Relaxed surfaces of ZrTa2C3 (P-3m1)

Miller indices refer to the conventional cell with roughly a = 3.2 Å, c = 7.8 Å. A slab's termination, or an adsorbate's site, needn't be the most stable one. Unless it was free, the lattice is the bulk crystal's, which may come from another functional.

A (10-12) slab (12 C, 8 Ta and 4 Zr atoms), relaxed in RPBE:
24
Lattice="3.2261 0 0 0 9.6971 0 0 0 21.9586" pbc="T T F"
C 1.613 4.76 7.475
C 1.613 8.199 7.548
C 1.613 1.62 7.553
Zr 0 6.494 7.578
Ta 0 3.203 7.692
Ta 0 0.051 7.757
C 0 0.021 9.823
C 0 3.183 9.759
C 0 6.555 9.806
Ta 1.613 1.607 9.906
Zr 1.613 4.894 9.868
Ta 1.613 8.103 9.898
Ta 0 0.021 12.061
Zr 0 3.231 12.091
Ta 0 6.518 12.052
C 1.613 8.103 12.135
C 1.613 1.569 12.153
C 1.613 4.941 12.2
Ta 1.613 8.074 14.202
Ta 1.613 4.922 14.267
Zr 1.613 1.631 14.38
C 0 6.504 14.406
C 0 9.623 14.41
C 0 3.365 14.483

A (10-12) slab with O added as an adsorbate (24 C, 1 O, 16 Ta and 8 Zr atoms), relaxed in RPBE with the first 24 atoms held:
49
Lattice="6.4523 0 0 0 9.6971 0 0 0 21.9586" pbc="T T F"
C 1.613 4.76 6.225
C 4.839 4.76 6.225
C 1.613 1.62 6.303
C 4.839 1.62 6.303
Zr 0 6.494 6.328
Zr 3.226 6.494 6.328
C 1.613 8.199 6.298
C 4.839 8.199 6.298
Ta 0 3.203 6.442
Ta 3.226 3.203 6.442
Ta 0 0.051 6.507
Ta 3.226 0.051 6.507
C 0 3.183 8.509
C 3.226 3.183 8.509
C 0 0.021 8.573
C 3.226 0.021 8.573
Zr 1.613 4.894 8.618
Zr 4.839 4.894 8.618
C 0 6.555 8.556
C 3.226 6.555 8.556
Ta 1.613 8.103 8.648
Ta 4.839 8.103 8.648
Ta 1.613 1.607 8.656
Ta 4.839 1.607 8.656
Zr 0.005 3.232 10.84
Zr 3.221 3.232 10.84
Ta 0.044 6.563 10.824
Ta 3.182 6.563 10.824
Ta 0.035 9.68 10.84
Ta 3.191 9.68 10.84
C 1.613 1.571 10.907
C 4.839 1.571 10.897
C 1.613 4.946 10.946
C 4.839 4.946 10.946
C 1.613 8.105 10.889
C 4.839 8.104 10.891
Ta 1.613 4.921 13.02
Ta 4.839 4.929 13.004
Ta 4.839 8.087 12.977
Zr 1.613 1.633 13.146
Zr 4.839 1.631 13.128
C 3.241 6.495 13.146
C 6.438 6.495 13.146
C 3.246 9.638 13.148
C 6.432 9.638 13.148
C 0.001 3.369 13.218
C 3.225 3.369 13.218
Ta 1.613 8.071 13.591
O 1.613 8.093 15.342

A (10-12) slab with O added as an adsorbate (24 C, 1 O, 16 Ta and 8 Zr atoms), relaxed in RPBE with the first 24 atoms held:
49
Lattice="6.4523 0 0 0 9.6971 0 0 0 21.9586" pbc="T T F"
C 1.613 4.76 6.225
C 4.839 4.76 6.225
C 1.613 1.62 6.303
C 4.839 1.62 6.303
Zr 0 6.494 6.328
Zr 3.226 6.494 6.328
C 1.613 8.199 6.298
C 4.839 8.199 6.298
Ta 0 3.203 6.442
Ta 3.226 3.203 6.442
Ta 0 0.051 6.507
Ta 3.226 0.051 6.507
C 0 3.183 8.509
C 3.226 3.183 8.509
C 0 0.021 8.573
C 3.226 0.021 8.573
Zr 1.613 4.894 8.618
Zr 4.839 4.894 8.618
C 0 6.555 8.556
C 3.226 6.555 8.556
Ta 1.613 8.103 8.648
Ta 4.839 8.103 8.648
Ta 1.613 1.607 8.656
Ta 4.839 1.607 8.656
Ta 0 0.027 10.811
Ta 3.226 0.021 10.802
Ta 0 6.512 10.801
Ta 3.226 6.522 10.792
C 1.617 1.567 10.909
C 4.835 1.567 10.909
Zr 0 3.209 10.874
Zr 3.226 3.216 10.851
C 1.611 4.939 10.947
C 4.842 4.939 10.947
C 1.612 8.098 10.874
C 4.84 8.098 10.874
Ta 1.608 8.082 12.938
Ta 4.845 8.082 12.938
Ta 1.652 4.981 13.006
Ta 4.801 4.981 13.006
C 0 6.521 13.131
C 0 9.586 13.105
Zr 1.609 1.608 13.183
Zr 4.843 1.608 13.184
C 3.226 6.522 13.166
C 3.226 9.647 13.162
C 3.226 3.387 13.253
C 0 3.423 13.362
O 0 2.492 14.444

A (10-12) slab (24 C, 16 Ta and 8 Zr atoms), relaxed in RPBE with the first 24 atoms held:
48
Lattice="6.4523 0 0 0 9.6971 0 0 0 21.9586" pbc="T T F"
C 1.613 4.76 6.225
C 4.839 4.76 6.225
C 1.613 1.62 6.303
C 4.839 1.62 6.303
Zr 0 6.494 6.328
Zr 3.226 6.494 6.328
C 1.613 8.199 6.298
C 4.839 8.199 6.298
Ta 0 3.203 6.442
Ta 3.226 3.203 6.442
Ta 0 0.051 6.507
Ta 3.226 0.051 6.507
C 0 3.183 8.509
C 3.226 3.183 8.509
C 0 0.021 8.573
C 3.226 0.021 8.573
Zr 1.613 4.894 8.618
Zr 4.839 4.894 8.618
C 0 6.555 8.556
C 3.226 6.555 8.556
Ta 1.613 8.103 8.648
Ta 4.839 8.103 8.648
Ta 1.613 1.607 8.656
Ta 4.839 1.607 8.656
Ta 0 0.017 10.811
Ta 3.226 0.017 10.811
Zr 0 3.229 10.84
Zr 3.226 3.229 10.84
Ta 0 6.52 10.802
Ta 3.226 6.52 10.802
C 1.613 1.569 10.903
C 4.839 1.569 10.902
C 1.613 8.102 10.887
C 4.839 8.102 10.887
C 1.613 4.94 10.953
C 4.839 4.941 10.952
Ta 1.613 4.92 13.017
Ta 4.839 4.92 13.017
Ta 1.613 8.073 12.953
Ta 4.839 8.073 12.953
Zr 1.613 1.63 13.129
Zr 4.839 1.63 13.129
C 0 3.362 13.232
C 3.226 3.362 13.232
C 0 6.503 13.153
C 3.226 6.503 13.153
C 0 9.622 13.159
C 3.226 9.622 13.159
